Relaxed point defects in Pt3In4Sn (R-3m)

Each is one defect in a periodic cell, named by the atoms that it adds and removes. Nearby atoms may have rearranged, and its site needn't be the most stable one. Unless it was free, the lattice is the bulk crystal's, which may come from another functional.

One interstitial H atom (HIn12Pt9Sn3), relaxed in r2SCAN+rVV10 with the lattice free:
25
Lattice="-13.541 0.1067 -0.1198 -20.2803 -3.7392 -0.189 0.1032 -2.5788 9.5484" pbc="T T T"
In -22.465 -2.456 0.754
In -17.971 -2.461 0.774
In -13.455 -2.516 0.81
In -29.301 -3.697 2.427
In -24.778 -3.726 2.435
In -20.263 -3.78 2.496
Pt -18.011 -2.473 3.573
Pt -13.477 -2.53 3.613
Pt -9.043 -2.6 3.707
Sn -6.736 -1.293 4.549
Sn -11.216 -1.213 4.628
Sn -2.167 -1.333 4.702
Pt -24.662 -3.712 5.515
Pt -15.616 -3.813 5.613
Pt -20.173 -3.716 5.561
H -25.779 -4.313 6.484
In -17.861 -2.578 6.643
In -8.865 -2.542 6.742
In -13.468 -2.412 6.691
In -15.616 -3.777 8.439
In -20.146 -3.71 8.394
In -11.092 -3.784 8.588
Pt -13.372 -2.476 9.4
Pt -4.335 -2.559 9.466
Pt -8.847 -2.519 9.459
